Relaxed crystal structures

CoS (F-43m), relaxed in r2SCANh:
{"group": "F-43m", "cell": {"a": 5.305}, "sites": [["Co", "4a", 0, 0, 0], ["S", "4c", 0.25, 0.25, 0.25]]}
